Relaxed point defects in Pr3BiO4Br4 (P4mm)

Each is one defect in a periodic cell, named by the atoms that it adds and removes. Nearby atoms may have rearranged, and its site needn't be the most stable one. Unless it was free, the lattice is the bulk crystal's, which may come from another functional.

O in place of one Bi atom (Bi3Br16O17Pr12, charge -3), loosely relaxed in r2SCAN+rVV10:
48
Lattice="5.7247 5.7247 -7.5941 5.7247 -5.7247 -7.5941 -5.7247 5.7247 -7.5941" pbc="T T T"
Br 2.884 8.535 -18.981
Br 5.713 5.625 -18.913
Br 2.902 5.69 -16.779
Br 5.751 2.943 -16.692
Pr 0.085 5.644 -15.289
Pr 5.753 5.675 -15.331
O 1.562 4.163 -14.179
O 7.244 1.396 -14.113
O 9.975 1.372 -14.1
O 1.547 7.167 -14.101
O 1.482 9.901 -14.092
O 4.473 1.253 -13.982
O 1.279 1.2 -13.937
O 4.521 4.445 -13.929
O 0.826 4.898 -13.062
Pr 2.909 0.021 -12.944
Pr 0.054 2.708 -12.851
Pr 5.707 2.816 -12.938
Pr 8.601 -0.042 -12.842
Pr 3.015 5.669 -12.842
Pr 0.072 8.529 -12.825
Br 2.928 2.794 -11.426
Br -2.841 8.574 -11.395
Br 5.799 -0.08 -11.345
Br -0.245 5.992 -11.004
Br 0.079 2.825 -9.308
Br 2.902 5.642 -9.279
Br 5.76 -2.897 -9.187
Br 2.942 -0.003 -9.212
Br 5.738 2.779 -9.248
Br -2.935 5.694 -9.112
Pr -0.014 5.739 -7.778
Bi 2.899 -2.899 -7.61
Bi -2.82 2.825 -7.607
Bi 2.911 2.812 -7.543
O 1.549 -1.479 -6.49
O 4.282 -1.542 -6.505
O 1.513 1.413 -6.455
O -1.372 1.476 -6.497
O -1.393 4.207 -6.518
O 1.482 4.246 -6.509
O 4.312 4.216 -6.462
O 4.342 1.383 -6.449
Pr 2.925 -0.069 -5.227
Pr 0.044 2.852 -5.241
Br -2.813 2.849 -3.793
Br 0.094 0.018 -3.722
Pr 0.052 -0.031 -0.152

O in place of one Bi atom (Bi3Br16O17Pr12, charge -5), relaxed in r2SCAN+rVV10:
48
Lattice="5.7247 5.7247 -7.5941 5.7247 -5.7247 -7.5941 -5.7247 5.7247 -7.5941" pbc="T T T"
Br 3.237 2.901 -18.963
Br 5.788 5.622 -18.805
Br 2.789 8.549 -18.808
Br 2.849 5.606 -16.746
Br 5.864 2.881 -16.61
Pr 5.77 5.646 -15.26
Pr 0.049 5.392 -15.197
Bi 2.842 8.582 -15.221
O 1.525 7.178 -14.094
O 4.442 1.278 -13.986
O 7.23 1.375 -13.962
O 4.441 4.443 -13.941
O 1.366 1.3 -13.76
O 9.92 1.351 -13.7
O 1.366 4.484 -13.683
Pr 0.09 8.621 -12.958
Pr 2.938 0.03 -12.888
Pr 5.7 2.842 -12.922
Pr 2.96 5.709 -12.813
Pr 8.554 -0.063 -12.663
Pr 0.091 2.877 -12.743
Br 2.831 -2.825 -11.419
Br 5.714 0.029 -11.336
Br 2.956 2.83 -11.297
Br 5.712 5.48 -11.27
Br 0.052 5.87 -11.178
Br 6.006 -3.013 -10.061
Br 0.073 2.857 -9.23
Br -2.848 5.812 -9.197
Br 2.949 5.81 -9.152
Br 2.955 -0.074 -9.106
Br 5.709 2.73 -9.097
Pr 5.781 -5.28 -7.696
Pr 0.058 5.8 -7.709
O 5.391 -2.783 -7.541
Bi 2.989 2.857 -7.496
Bi 3.141 -2.819 -7.329
O -1.421 4.249 -6.566
O -4.22 4.306 -6.574
O -1.415 1.477 -6.524
O 4.312 4.334 -6.477
O 4.306 1.414 -6.413
O 1.491 1.456 -6.404
O 1.498 4.268 -6.446
O 1.501 -1.376 -6.334
O 4.168 -1.312 -6.032
Pr -0.006 2.877 -5.325
Pr 2.801 0.084 -4.995

O in place of one Bi atom (Bi3Br16O17Pr12, charge +2, atomic moments summing to 2.5 μB), loosely relaxed in r2SCAN+rVV10:
48
Lattice="5.7247 5.7247 -7.5941 5.7247 -5.7247 -7.5941 -5.7247 5.7247 -7.5941" pbc="T T T"
Br 2.914 2.865 -18.87
Br 5.83 2.866 -16.781
Br 2.871 5.753 -16.733
Pr 5.73 5.697 -15.328
O 2.052 2.863 -14.614
O 7.248 1.45 -14.059
O 1.448 7.105 -14.066
O 1.472 1.729 -14.033
O 1.47 3.996 -14.035
O 4.45 1.273 -13.889
O 4.45 4.455 -13.89
Pr 2.981 -0.014 -12.765
Pr 8.591 -0.03 -12.784
Pr 5.704 2.864 -12.83
Pr 2.979 5.743 -12.767
Pr 0 8.589 -12.828
Pr -0.203 2.864 -12.494
Br 0.041 -0.005 -11.386
Br 2.793 2.864 -11.391
Br 0.042 5.731 -11.388
Br 5.784 -0.036 -11.282
Br 8.494 2.864 -11.322
Br 5.624 -2.86 -9.2
Br 2.877 -0.007 -9.218
Br -0.065 2.864 -9.217
Br 5.702 2.862 -9.212
Br 2.877 5.739 -9.215
Br -2.853 5.697 -9.144
Pr 5.662 0.036 -7.808
Pr 5.663 5.694 -7.809
Pr 0.004 5.759 -7.735
Bi 2.903 -2.859 -7.49
Bi -2.839 2.865 -7.492
Bi 2.845 2.866 -7.538
O 1.523 -1.445 -6.464
O 1.449 1.449 -6.458
O -1.434 1.483 -6.46
O 4.28 1.451 -6.49
O -1.434 4.246 -6.46
O 1.449 4.283 -6.456
O 4.281 4.28 -6.49
O -4.276 4.351 -6.471
O 4.359 -4.283 -6.392
O 4.359 -1.436 -6.391
Pr 2.866 0.036 -5.191
Pr 0.043 2.864 -5.176
Br -2.862 2.865 -3.809
Br 0.056 0.04 -3.691

O in place of one Bi atom (Bi3Br16O17Pr12, charge -2, atomic moments summing to 0.8 μB), loosely relaxed in r2SCAN+rVV10:
48
Lattice="5.7247 5.7247 -7.5941 5.7247 -5.7247 -7.5941 -5.7247 5.7247 -7.5941" pbc="T T T"
Br 2.878 2.85 -18.959
Br 2.886 8.549 -18.98
Br 5.732 5.624 -18.917
Br 2.893 5.651 -16.769
Br 5.784 2.922 -16.713
Pr 5.752 5.685 -15.346
O 7.254 1.397 -14.099
O 9.993 1.367 -14.103
O 1.548 4.183 -14.138
O 1.547 7.165 -14.103
O 1.479 9.909 -14.106
O 1.281 1.207 -13.953
O 4.467 1.262 -13.975
O 4.517 4.431 -13.936
O 0.805 4.917 -13.038
Pr 2.915 0.008 -12.934
Pr 5.716 2.814 -12.919
Pr 8.611 -0.053 -12.836
Pr 0.045 2.715 -12.833
Pr 3.025 5.679 -12.834
Pr 0.069 8.529 -12.838
Br 5.796 -0.079 -11.353
Br 2.925 2.789 -11.432
Br -0.28 5.966 -10.974
Br 0.076 2.833 -9.313
Br 5.75 2.786 -9.264
Br 2.888 5.651 -9.292
Br 5.778 -2.893 -9.183
Br 2.934 -0.024 -9.223
Br -2.932 5.775 -9.074
Pr 0.005 5.727 -7.756
Pr 5.753 5.676 -7.769
Pr 5.797 -0.064 -7.705
Bi 2.902 -2.903 -7.593
Bi -2.813 2.821 -7.606
Bi 2.909 2.81 -7.561
O 1.536 -1.483 -6.503
O 4.287 -1.543 -6.504
O 1.509 1.408 -6.474
O 4.34 1.384 -6.459
O -1.373 1.465 -6.504
O -1.395 4.209 -6.517
O 1.491 4.242 -6.51
O 4.315 4.215 -6.472
Pr 0.048 2.843 -5.251
Pr 2.914 -0.062 -5.245
Br -2.81 2.855 -3.802
Br 0.101 0.005 -3.719

O in place of one Bi atom (Bi3Br16O17Pr12, charge -4, atomic moments summing to 0.8 μB), relaxed in r2SCAN+rVV10:
48
Lattice="5.7247 5.7247 -7.5941 5.7247 -5.7247 -7.5941 -5.7247 5.7247 -7.5941" pbc="T T T"
Br 3.079 2.956 -18.944
Br 2.862 8.492 -18.878
Br 5.787 2.907 -16.692
Br 2.878 5.681 -16.663
Pr 0.043 5.701 -15.173
Pr 5.74 5.675 -15.217
O 1.343 1.275 -14.011
O 4.468 1.259 -13.979
O 7.237 1.398 -14.042
O 9.987 1.402 -14.034
O 4.448 4.427 -13.903
O 1.538 7.244 -13.944
O 1.359 4.531 -13.767
Pr 0.13 2.861 -12.965
Pr 2.903 0.073 -12.921
Pr 5.712 2.823 -12.919
Pr 8.617 0.031 -12.783
Pr 2.945 5.672 -12.757
Pr 0.087 8.624 -12.747
Br 2.904 2.789 -11.353
Br 2.909 -2.782 -11.296
Br 0.037 -0.003 -11.286
Br 5.763 5.453 -11.286
Br 5.77 -0.066 -11.246
Br 0.035 5.819 -11.187
Br 6.089 -3.313 -9.732
Br 0.075 2.837 -9.175
Br -2.804 5.667 -9.194
Br 2.932 5.699 -9.196
Br 2.885 0.054 -9.082
Br 5.729 2.773 -9.118
O 5.245 -2.265 -7.919
Pr 0.046 5.753 -7.717
Bi 3.036 -2.757 -7.495
Bi -2.814 2.826 -7.517
Bi 2.923 2.831 -7.427
O -4.232 4.249 -6.478
O -1.401 4.233 -6.463
O 1.507 -1.406 -6.375
O -1.391 1.482 -6.39
O 1.49 4.273 -6.403
O 4.334 4.29 -6.421
O 1.488 1.453 -6.321
O 4.311 1.462 -6.31
O 4.167 -1.362 -6.129
Pr 0.023 2.884 -5.171
Pr 2.841 0.02 -4.996
Pr 0.061 0.013 -0.131

Br in place of one O atom (Bi4Br17O15Pr12, charge +1), relaxed in r2SCAN+rVV10:
48
Lattice="5.7247 5.7247 -7.5941 5.7247 -5.7247 -7.5941 -5.7247 5.7247 -7.5941" pbc="T T T"
Br 8.56 2.805 -18.889
Br 2.889 2.893 -18.921
Br 2.799 8.564 -18.89
Br 5.75 2.902 -16.798
Br 2.904 5.766 -16.752
Bi 3.137 3.135 -15.328
Br 1.405 1.403 -14.15
O 7.168 1.439 -14.031
O 4.303 1.465 -14.025
O 9.975 1.457 -14.017
O 1.467 4.305 -14.027
O 4.35 4.351 -14.041
O 1.439 7.168 -14.024
O 1.458 9.983 -14.013
Pr 8.601 0 -12.813
Pr 5.735 2.845 -12.787
Pr 2.846 5.734 -12.786
Pr -0.003 8.604 -12.809
Pr 3.032 -0.167 -12.553
Pr -0.167 3.03 -12.552
Br 2.848 2.849 -11.354
Br 0.006 0.011 -11.32
Br 5.81 -0.016 -11.298
Br 5.684 5.68 -11.306
Br -0.017 5.806 -11.303
Br 5.706 -2.875 -9.259
Br 2.885 -0.012 -9.191
Br 5.707 2.746 -9.24
Br -0.014 2.885 -9.218
Br -2.868 5.7 -9.23
Br 2.746 5.711 -9.221
Pr 5.473 5.473 -8.007
Pr 5.727 -0.032 -7.655
Pr 0.062 0.062 -7.697
Pr -0.034 5.728 -7.659
Bi 2.881 -2.867 -7.486
Bi 2.816 2.818 -7.523
Bi -2.869 2.88 -7.483
O 4.252 4.254 -6.503
O 1.458 -1.427 -6.405
O 4.261 -1.424 -6.361
O 1.444 1.443 -6.392
O 4.253 1.438 -6.423
O -1.428 1.458 -6.401
O -1.425 4.265 -6.36
O 1.438 4.257 -6.425
Pr 2.842 0.019 -5.128
Pr 0.02 2.844 -5.127

Br in place of one Pr atom (Bi4Br17O16Pr11, charge +2), relaxed in r2SCAN+rVV10:
48
Lattice="5.7247 5.7247 -7.5941 5.7247 -5.7247 -7.5941 -5.7247 5.7247 -7.5941" pbc="T T T"
Br 8.574 2.855 -18.962
Br 2.85 2.941 -18.903
Br 5.689 5.723 -18.909
Br 2.849 8.507 -18.902
Br 5.691 2.864 -16.744
Br 2.845 5.724 -16.677
Bi 2.848 3.071 -15.242
Bi 2.847 8.376 -15.242
O 1.604 1.236 -14.075
O 4.094 1.236 -14.076
O 7.095 1.442 -14.04
O 1.42 4.225 -14.023
O 4.275 4.226 -14.023
O 1.42 7.222 -14.023
O 7.15 4.263 -13.9
Br 2.849 -0.001 -13.505
Pr 8.573 -0.001 -12.806
Pr 0.004 2.807 -12.688
Pr 5.693 2.807 -12.69
Pr 2.846 5.724 -12.727
Pr 0.004 8.64 -12.688
Br 2.851 2.865 -11.368
Br 5.738 -0.001 -11.314
Br 0.032 5.722 -11.311
Br 5.663 5.723 -11.312
Br -2.878 5.725 -9.275
Br 5.733 -2.862 -9.152
Br 5.733 2.859 -9.151
Br 2.848 5.724 -9.186
Br -0.035 2.857 -9.149
Br 2.844 0 -9.029
Pr 0.105 5.723 -7.845
Pr 5.592 5.724 -7.845
Pr 0.08 -0.001 -7.624
Pr 5.614 -0.001 -7.624
Bi 2.849 -2.801 -7.453
Bi 2.849 2.799 -7.453
O -4.121 4.488 -6.48
O -1.632 4.486 -6.483
O 4.328 -4.283 -6.444
O -1.451 1.497 -6.429
O 1.37 4.28 -6.444
O 4.327 4.28 -6.444
O 4.271 -1.462 -6.305
O 1.426 1.459 -6.306
O 4.27 1.459 -6.305
Pr 2.848 -0.001 -5.051
Pr -0.032 2.915 -5.095

Br in place of one Pr atom (Bi4Br17O16Pr11, charge -2), loosely relaxed in r2SCAN+rVV10:
48
Lattice="5.7247 5.7247 -7.5941 5.7247 -5.7247 -7.5941 -5.7247 5.7247 -7.5941" pbc="T T T"
Br 8.557 2.884 -19.008
Br 5.745 5.703 -18.954
Br 5.737 2.873 -16.834
Br 2.884 5.728 -16.825
Br 0.284 11.132 -15.35
Bi 2.83 2.838 -15.1
O 4.285 4.274 -14.053
O 1.459 4.357 -14.052
O 1.469 7.266 -14.067
O 4.323 1.447 -14.018
O 7.124 1.453 -13.992
O 1.643 1.663 -13.763
Pr 8.566 0.004 -12.756
Pr 2.881 0.069 -12.781
Pr 0.001 2.879 -12.764
Pr 5.723 2.875 -12.758
Pr 2.879 5.75 -12.848
Pr -0.066 8.566 -12.769
Br 5.692 -0.098 -11.419
Br 0.108 5.745 -11.389
Br 8.475 -2.922 -11.256
Br -2.931 2.934 -11.268
Br 2.915 2.977 -11.264
Br 5.686 5.748 -11.325
Br 5.696 2.544 -9.314
Br 0.004 2.842 -9.251
Br -2.56 5.751 -9.259
Br 2.851 -0.006 -9.212
Br 5.65 -2.81 -9.142
Br 2.838 5.79 -9.079
Pr 0.044 -0.039 -7.712
Pr 5.702 -0.013 -7.696
Bi -2.845 2.85 -7.664
Pr 0.02 5.746 -7.695
Bi 2.917 -2.917 -7.455
Bi 2.886 2.899 -7.486
O -4.387 4.391 -6.579
O -1.443 1.444 -6.546
O -1.543 4.257 -6.471
O 1.443 -1.438 -6.404
O 4.272 -1.397 -6.396
O 1.453 1.438 -6.449
O 4.279 1.396 -6.412
O 1.364 4.266 -6.449
O 4.124 -4.123 -6.168
O 4.053 4.074 -6.137
Pr 2.852 0.001 -5.156
Pr -0.026 2.843 -5.242

Br in place of one Pr atom (Bi4Br17O16Pr11, charge -4), loosely relaxed in r2SCAN+rVV10:
48
Lattice="5.7247 5.7247 -7.5941 5.7247 -5.7247 -7.5941 -5.7247 5.7247 -7.5941" pbc="T T T"
Br 2.822 2.89 -18.906
Br 2.811 8.578 -18.901
Br 5.075 5.761 -18.516
Br 5.874 2.888 -16.863
Br 2.513 5.717 -16.668
Bi 2.87 2.846 -15.235
Pr -0.014 5.737 -15.096
O 1.283 1.629 -14.473
O 1.275 9.808 -14.54
O 4.347 1.595 -14.263
O 4.339 4.326 -14.108
O 10.018 1.413 -13.954
O 7.177 1.471 -14.021
O 1.474 4.263 -13.991
O 1.493 7.2 -13.984
Pr 2.916 5.715 -12.854
Pr 8.526 0.004 -12.768
Pr 0.211 2.644 -12.758
Pr 5.636 2.821 -12.825
Pr 0.263 8.85 -12.755
Br 2.139 -0.073 -12.213
Br 5.685 -0.005 -11.55
Br 2.947 3.109 -11.353
Br 0.078 5.724 -11.335
Br 2.97 8.272 -11.303
Br 5.622 -2.714 -9.289
Br 5.6 2.698 -9.31
Br 0.163 2.86 -9.256
Br -2.805 5.736 -9.311
Br 2.856 5.704 -9.015
Br 2.952 0.006 -8.933
Pr 0.068 0.001 -7.693
Bi -2.845 2.863 -7.66
Pr -0.075 5.72 -7.646
Bi 2.923 -2.846 -7.416
Bi 2.94 2.855 -7.405
O -1.379 4.116 -6.672
O -1.385 1.387 -6.509
O 1.47 -1.436 -6.356
O 1.47 1.437 -6.352
O 1.455 4.256 -6.417
O 4.324 -1.504 -6.253
O 4.309 4.329 -6.35
O 4.331 1.512 -6.246
Pr -0.09 2.897 -5.23
Pr 2.894 0.008 -5.096
Br 0.013 -0.012 -3.695
Pr -0.002 0.01 -0.194

Br in place of one Pr atom (Bi4Br17O16Pr11, charge +1, atomic moments summing to 0.8 μB), loosely relaxed in r2SCAN+rVV10:
48
Lattice="5.7247 5.7247 -7.5941 5.7247 -5.7247 -7.5941 -5.7247 5.7247 -7.5941" pbc="T T T"
Br 8.574 2.853 -18.952
Br 2.848 2.915 -18.898
Br 5.701 5.722 -18.902
Br 2.847 8.53 -18.897
Br 5.707 2.869 -16.76
Br 2.845 5.723 -16.678
Bi 2.849 3.027 -15.203
Bi 2.849 8.421 -15.204
O 1.499 1.36 -14.079
O 4.198 1.361 -14.079
O 7.122 1.446 -14.021
O 1.421 4.246 -14.019
O 4.274 4.247 -14.02
O 1.422 7.202 -14.02
O 7.149 4.266 -13.915
Br 2.848 -0.001 -13.665
Pr 8.572 -0.001 -12.771
Pr 0.011 2.811 -12.696
Pr 5.685 2.811 -12.696
Pr 2.847 5.724 -12.726
Pr 0.011 8.636 -12.696
Br 2.851 2.869 -11.357
Br 5.72 -0.002 -11.306
Br 0.02 5.722 -11.303
Br 5.669 5.723 -11.302
Br -2.878 5.725 -9.257
Br 5.719 -2.856 -9.164
Br -0.016 2.852 -9.167
Br 5.718 2.853 -9.164
Br 2.848 5.725 -9.16
Br 2.851 0.002 -9.074
Pr 0.105 5.724 -7.793
Pr 5.592 5.724 -7.792
Pr 0.06 -0.001 -7.635
Pr 5.636 -0.001 -7.633
Bi 2.849 -2.815 -7.454
Bi 2.848 2.813 -7.454
O -4.225 4.363 -6.485
O -1.527 4.362 -6.486
O 4.299 -4.279 -6.425
O -1.45 1.476 -6.426
O 1.396 4.276 -6.426
O 4.299 4.277 -6.426
O 4.271 -1.458 -6.32
O 1.424 1.456 -6.321
O 4.271 1.456 -6.32
Pr 2.847 -0.002 -5.075
Pr -0.04 2.911 -5.102

Br in place of one Pr atom (Bi4Br17O16Pr11, charge -1, atomic moments summing to 0.8 μB), loosely relaxed in r2SCAN+rVV10:
48
Lattice="5.7247 5.7247 -7.5941 5.7247 -5.7247 -7.5941 -5.7247 5.7247 -7.5941" pbc="T T T"
Br 2.822 2.855 -18.929
Br 5.733 5.705 -18.947
Br 5.728 2.859 -16.836
Br 2.875 5.736 -16.807
Pr 5.756 5.675 -15.32
Bi 2.906 8.526 -15.245
Bi 2.829 2.846 -15.093
Br 0.159 11.094 -15.149
O 4.283 7.159 -14.123
O 1.317 10.109 -14.126
O 4.325 1.444 -14.018
O 7.124 1.448 -14.023
O 4.285 4.279 -14.038
O 1.456 4.356 -14.029
O 1.468 7.255 -14.034
O 1.624 1.624 -13.801
Pr 8.555 0.046 -12.776
Pr 2.901 0.08 -12.755
Pr -0.004 2.88 -12.782
Pr 5.732 2.875 -12.768
Pr 2.88 5.737 -12.813
Pr -0.036 8.525 -12.715
Br 2.848 -2.838 -11.399
Br 5.718 -0.089 -11.404
Br -2.917 2.939 -11.279
Br 2.904 2.96 -11.27
Br 0.038 5.725 -11.327
Br 5.714 2.592 -9.297
Br 5.709 -2.833 -9.153
Br 2.861 0 -9.219
Br -0.014 2.846 -9.235
Br -2.77 5.77 -9.176
Br 2.883 5.767 -9.09
Pr 5.713 -0.009 -7.701
Pr 0.002 5.742 -7.707
Bi 2.877 2.864 -7.555
Bi 2.914 -2.9 -7.491
O 1.451 1.438 -6.477
O -1.537 4.258 -6.467
O 1.418 4.267 -6.464
O 1.445 -1.446 -6.431
O 4.274 -1.389 -6.42
O 4.276 1.434 -6.411
O 4.171 4.153 -6.272
O 4.129 -4.125 -6.217
Pr 2.844 -0.007 -5.186
Pr -0.012 2.849 -5.247
Br -0.014 0.025 -3.749

Br in place of one Pr atom (Bi4Br17O16Pr11, charge -3, atomic moments summing to 0.8 μB), loosely relaxed in r2SCAN+rVV10:
48
Lattice="5.7247 5.7247 -7.5941 5.7247 -5.7247 -7.5941 -5.7247 5.7247 -7.5941" pbc="T T T"
Br 5.737 2.877 -16.841
Br 2.873 5.713 -16.838
Bi 2.801 2.8 -15.097
O 4.277 4.269 -14.084
O 1.457 7.168 -14.056
O 4.311 1.447 -14.03
O 7.128 1.455 -13.997
O 1.454 4.32 -14.038
O 1.623 1.634 -13.752
O 9.825 1.621 -13.723
Pr 2.881 5.735 -12.852
Pr 2.863 0.005 -12.791
Pr 5.711 2.877 -12.792
Pr 0.001 8.589 -12.777
Pr 8.569 -0.001 -12.736
Pr 0.008 2.868 -12.747
Br 5.696 -0.066 -11.444
Br 0.074 5.738 -11.397
Br 8.459 -2.946 -11.26
Br 0.01 -0.008 -11.33
Br -2.952 2.96 -11.264
Br 2.939 2.986 -11.275
Br 2.905 8.543 -11.34
Br 5.711 2.526 -9.292
Br 0.018 2.854 -9.266
Br 5.666 -2.7 -9.175
Br 2.845 -0.006 -9.224
Br -2.57 5.744 -9.218
Br 2.747 5.786 -9.116
Br 5.795 5.599 -8.029
Pr 0.018 -0.012 -7.724
Pr 5.709 -0.019 -7.677
Pr 0.021 5.737 -7.69
Bi -2.926 2.928 -7.554
Bi 2.921 -2.916 -7.456
Bi 2.926 2.925 -7.487
O -1.447 1.448 -6.523
O 1.461 1.449 -6.481
O -1.445 4.271 -6.47
O 1.44 -1.433 -6.434
O 4.271 -1.403 -6.391
O 4.28 1.411 -6.42
O 1.402 4.275 -6.447
O -4.187 4.189 -6.307
O 4.069 4.086 -6.111
Pr -0.012 2.847 -5.255
Pr 2.851 0.014 -5.189
Br -0.024 0.023 -3.81

Br in place of one Bi atom (Bi3Br17O16Pr12, charge +2), loosely relaxed in r2SCAN+rVV10:
48
Lattice="5.7247 5.7247 -7.5941 5.7247 -5.7247 -7.5941 -5.7247 5.7247 -7.5941" pbc="T T T"
Br 2.863 2.864 -18.939
Br 5.696 2.865 -16.767
Br 2.862 5.701 -16.745
Br 2.862 2.864 -14.602
O 7.113 1.436 -14.015
O 1.627 1.626 -14
O 4.097 1.628 -13.999
O 1.628 4.101 -13.999
O 4.097 4.101 -14.001
O 7.111 4.293 -14.015
O 1.436 7.113 -14.01
O 4.288 7.112 -14.01
Pr 8.587 -0.033 -12.825
Pr -0.039 8.588 -12.821
Pr 2.862 -0.09 -12.662
Pr -0.093 2.864 -12.669
Pr 5.819 2.864 -12.667
Pr 2.862 5.82 -12.663
Br 0.002 0.004 -11.351
Br 5.724 0.004 -11.353
Br 0 5.722 -11.355
Br 5.723 5.723 -11.353
Br 2.861 -2.859 -11.333
Br -2.862 2.866 -11.335
Br 2.862 2.866 -11.267
Br 5.752 -2.862 -9.174
Br 2.862 -0.041 -9.198
Br -0.049 2.864 -9.219
Br 5.771 2.864 -9.22
Br -2.863 5.754 -9.152
Br 2.861 5.776 -9.197
Pr 0.007 0.011 -7.773
Pr 5.719 0.01 -7.774
Pr 0.005 5.719 -7.772
Pr 5.718 5.72 -7.772
Bi 2.862 2.865 -7.591
Bi 2.862 -2.86 -7.523
Bi -2.862 2.865 -7.512
O 1.442 1.445 -6.508
O 4.282 1.443 -6.508
O 1.442 4.285 -6.507
O 4.283 4.285 -6.507
O 4.336 -4.289 -6.419
O 4.338 -1.43 -6.421
O -4.289 4.34 -6.413
O -1.437 4.341 -6.414
Pr 2.861 0.037 -5.234
Pr 0.038 2.864 -5.228

Br in place of one Bi atom (Bi3Br17O16Pr12, charge -2), loosely relaxed in r2SCAN+rVV10:
48
Lattice="5.7247 5.7247 -7.5941 5.7247 -5.7247 -7.5941 -5.7247 5.7247 -7.5941" pbc="T T T"
Br 2.888 2.834 -18.908
Br 5.681 5.616 -18.814
Br 2.887 5.982 -16.866
Br 5.715 2.785 -16.708
Br 2.581 3.133 -15.344
Pr 5.704 5.7 -15.276
Pr 5.686 0.042 -15.175
Bi 8.574 2.838 -15.124
O 1.532 4.203 -14.22
O 1.442 7.092 -14.095
O 7.219 1.447 -13.97
O 9.95 1.444 -14.008
O 1.436 9.929 -14.044
O 1.189 1.193 -13.76
O 4.472 1.257 -13.753
O 4.534 4.529 -13.779
Pr 2.851 0.034 -12.787
Pr -0.004 2.792 -12.803
Pr 5.699 2.878 -12.787
Pr 2.94 5.723 -12.815
Pr 0.007 8.552 -12.844
Pr 8.594 0.007 -12.726
Br 2.816 2.912 -11.365
Br -2.828 2.981 -11.367
Br 0.032 5.702 -11.411
Br 2.766 8.553 -11.375
Br 5.781 -0.068 -11.211
Br 5.465 -2.896 -9.27
Br 2.848 0.031 -9.22
Br 0.016 2.896 -9.197
Br 5.704 2.877 -9.249
Br 2.831 5.712 -9.161
Br -2.798 5.757 -9.081
Pr 5.724 0 -7.834
Bi -2.839 2.878 -7.53
Bi 2.832 2.897 -7.514
O 1.521 -1.433 -6.451
O 4.356 -1.434 -6.493
O 4.288 1.44 -6.518
O -1.442 1.497 -6.426
O 1.444 1.457 -6.431
O -1.447 4.231 -6.383
O 1.452 4.278 -6.364
O 4.267 4.285 -6.423
Pr 2.9 -0.003 -5.255
Pr -0.007 2.855 -5.143
Br 0.098 0.058 -3.629
Pr 0.022 0.024 -0.073

Br in place of one Bi atom (Bi3Br17O16Pr12, charge -4), loosely relaxed in r2SCAN+rVV10:
48
Lattice="5.7247 5.7247 -7.5941 5.7247 -5.7247 -7.5941 -5.7247 5.7247 -7.5941" pbc="T T T"
Br 5.595 5.511 -18.779
Br 2.955 5.951 -16.789
Br 5.627 2.867 -16.513
Br 2.075 2.911 -15.611
Pr 0.198 0.192 -15.288
Pr 0.225 5.518 -15.292
Pr 5.657 0.04 -15.233
Bi 8.565 2.86 -15.17
Pr 5.656 5.687 -15.237
O 1.504 7.184 -14.103
O 7.219 1.431 -14.032
O 4.437 1.22 -13.774
O 4.438 4.511 -13.774
O 1.169 1.097 -13.498
O 1.153 4.648 -13.457
Pr -0.004 8.582 -12.962
Pr 8.646 0.009 -12.868
Pr 5.661 2.864 -12.852
Pr 2.891 -0.019 -12.688
Pr 0.045 2.861 -12.723
Pr 2.897 5.749 -12.677
Br -2.825 2.878 -11.423
Br -2.813 8.586 -11.419
Br 2.526 8.588 -11.394
Br 5.902 -0.031 -11.264
Br 2.922 2.86 -11.299
Br -0.154 5.945 -11.163
Br 5.159 -2.893 -9.618
Br 0.042 2.864 -9.255
Br 2.861 0.008 -9.229
Br 5.777 2.86 -9.216
Br 2.853 5.709 -9.23
Br -2.79 5.545 -9.148
Bi 2.893 2.862 -7.593
Bi -2.822 2.866 -7.53
O 4.31 1.403 -6.564
O 4.308 4.323 -6.56
O 4.281 -4.239 -6.515
O 4.29 -1.492 -6.528
O 1.48 1.456 -6.476
O -4.23 4.26 -6.502
O 1.481 4.27 -6.471
O 1.496 -1.432 -6.448
O -1.409 1.503 -6.372
O -1.408 4.224 -6.369
Pr 2.928 -0.01 -5.289
Pr 0.051 2.861 -5.178
Br 0.192 0.009 -3.683

Br in place of one Bi atom (Bi3Br17O16Pr12, charge +3, atomic moments summing to 0.8 μB), loosely relaxed in r2SCAN+rVV10:
48
Lattice="5.7247 5.7247 -7.5941 5.7247 -5.7247 -7.5941 -5.7247 5.7247 -7.5941" pbc="T T T"
Br 2.863 2.862 -18.928
Br 5.709 2.865 -16.789
Br 2.861 5.758 -16.757
Br 2.862 2.864 -14.611
O 7.116 1.443 -14.022
O 1.627 1.626 -14.014
O 4.096 1.626 -14.013
O 1.628 4.102 -14.013
O 4.096 4.102 -14.015
O 7.115 4.286 -14.023
O 1.439 7.121 -14.009
O 4.285 7.121 -14.01
Pr 8.587 -0.025 -12.823
Pr -0.041 8.589 -12.801
Pr -0.083 2.865 -12.669
Pr 5.807 2.864 -12.669
Pr 2.862 5.805 -12.651
Pr 2.862 -0.077 -12.65
Br 0.003 0.006 -11.358
Br 5.722 0.006 -11.36
Br 0.002 5.721 -11.361
Br 5.721 5.722 -11.36
Br 2.862 -2.862 -11.334
Br -2.865 2.868 -11.341
Br 2.863 2.865 -11.272
Br 5.738 -2.862 -9.196
Br 2.862 -0.03 -9.192
Br -0.057 2.863 -9.208
Br 5.78 2.863 -9.207
Br -2.861 5.702 -9.162
Br 2.862 5.761 -9.191
Pr 0.01 0.01 -7.773
Pr 5.714 0.01 -7.773
Pr 0.01 5.72 -7.773
Pr 5.714 5.719 -7.772
Bi 2.862 2.865 -7.566
Bi 2.862 -2.86 -7.513
Bi -2.863 2.865 -7.482
O 1.44 1.447 -6.504
O 4.284 1.446 -6.503
O 1.44 4.282 -6.503
O 4.285 4.283 -6.503
O 4.333 -4.282 -6.428
O 4.333 -1.439 -6.429
O -4.286 4.333 -6.414
O -1.44 4.333 -6.415
Pr 2.862 0.029 -5.23
Pr 0.04 2.864 -5.207
